Relaxed point defects in SbAs3B4O16 (P-4)

Each is one defect in a periodic cell, named by the atoms that it adds and removes. Nearby atoms may have rearranged, and its site needn't be the most stable one. Unless it was free, the lattice is the bulk crystal's, which may come from another functional.

One O vacancy (As12B16O63Sb4), relaxed in r2SCAN:
95
Lattice="6.4275 6.4275 -6.8729 12.8551 0 -13.7457 -12.8551 -12.8551 0" pbc="T T T"
B 17.646 4.856 -18.894
B 11.161 -1.586 -18.825
B 8.197 -4.509 -18.603
O 13.286 1.795 -18.129
O 6.961 -4.543 -17.974
O 9.987 -1.409 -17.973
O 16.459 5.02 -18.002
As 12.862 3.154 -17.21
As 3.223 -6.438 -17.148
As 9.65 0.004 -17.088
O 14.285 3.573 -16.389
O 7.844 -2.812 -16.336
O 4.592 -6.028 -16.231
O 11.046 0.354 -16.232
B 4.795 -4.777 -15.483
B 8.05 -1.645 -15.451
B 14.446 4.745 -15.535
B 11.33 1.585 -15.44
O 13.229 4.892 -14.761
O 2.795 -8.302 -14.669
O 6.02 -4.901 -14.717
O 3.582 -4.571 -14.682
O 6.816 -1.529 -14.696
O 12.491 1.428 -14.686
O 10.063 1.83 -14.668
O 9.25 -1.864 -14.645
As 9.667 3.173 -13.753
Sb 6.418 -0.004 -13.687
O 1.89 -10.031 -12.763
O 4.868 -6.814 -12.753
O 1.525 -6.058 -12.752
O 8.324 -3.635 -12.801
O 4.536 -2.858 -12.81
O 11.407 -0.433 -12.805
O 10.994 3.616 -12.807
O 7.972 0.378 -12.724
B 1.664 -4.846 -11.958
B 4.757 -1.676 -11.97
B 8.113 1.611 -11.968
B 11.167 4.824 -11.991
O 6.819 1.847 -11.276
O -0.396 -8.255 -11.249
O 0.384 -4.629 -11.236
O 6.018 -1.898 -11.248
O 2.827 -5.031 -11.093
O 3.57 -1.5 -11.091
O 9.267 1.425 -11.084
O 10.024 5.003 -11.108
As -0.033 -9.568 -10.264
As -3.219 -6.449 -10.242
As 3.205 -0.105 -10.235
O -1.447 -10.009 -9.482
O 5.047 -3.647 -9.471
O 1.382 -2.886 -9.471
O 7.831 3.579 -9.522
O 8.271 -0.413 -9.37
O 4.569 0.396 -9.394
O 1.836 -6.814 -9.315
O -1.844 -6.056 -9.323
B 4.805 1.692 -8.661
B -1.614 -4.783 -8.62
B 1.579 -1.729 -8.608
B 7.947 4.751 -8.624
O 6.031 1.53 -7.907
O 6.761 4.936 -7.909
O -3.66 -8.312 -7.788
O -0.42 -4.903 -7.812
O -2.847 -4.571 -7.788
O 2.806 -1.911 -7.817
O 0.371 -1.545 -7.837
O 3.606 1.891 -7.841
As -3.25 -9.656 -6.869
As -3.186 -3.201 -6.884
Sb 6.424 0.006 -6.893
As 3.242 3.216 -6.852
Sb 0.001 -0.003 -6.84
Sb -6.137 -6.415 -6.67
O -4.573 -10.062 -5.908
O 1.897 -3.622 -5.928
O -1.888 -2.821 -5.9
O 4.895 -0.387 -5.889
O 1.566 0.368 -5.889
O 4.573 3.575 -5.903
O -1.551 -6.862 -5.843
B 1.709 1.587 -5.103
O -3.576 -5.243 -4.46
O -6.813 -8.276 -4.352
O -0.415 -1.819 -4.384
O 2.877 1.392 -4.24
As -6.451 -9.669 -3.479
As -0.007 -3.204 -3.494
O -1.445 -3.602 -2.688
O -7.859 -10.045 -2.613
O -4.623 -6.859 -2.491
O 1.828 -0.406 -2.497
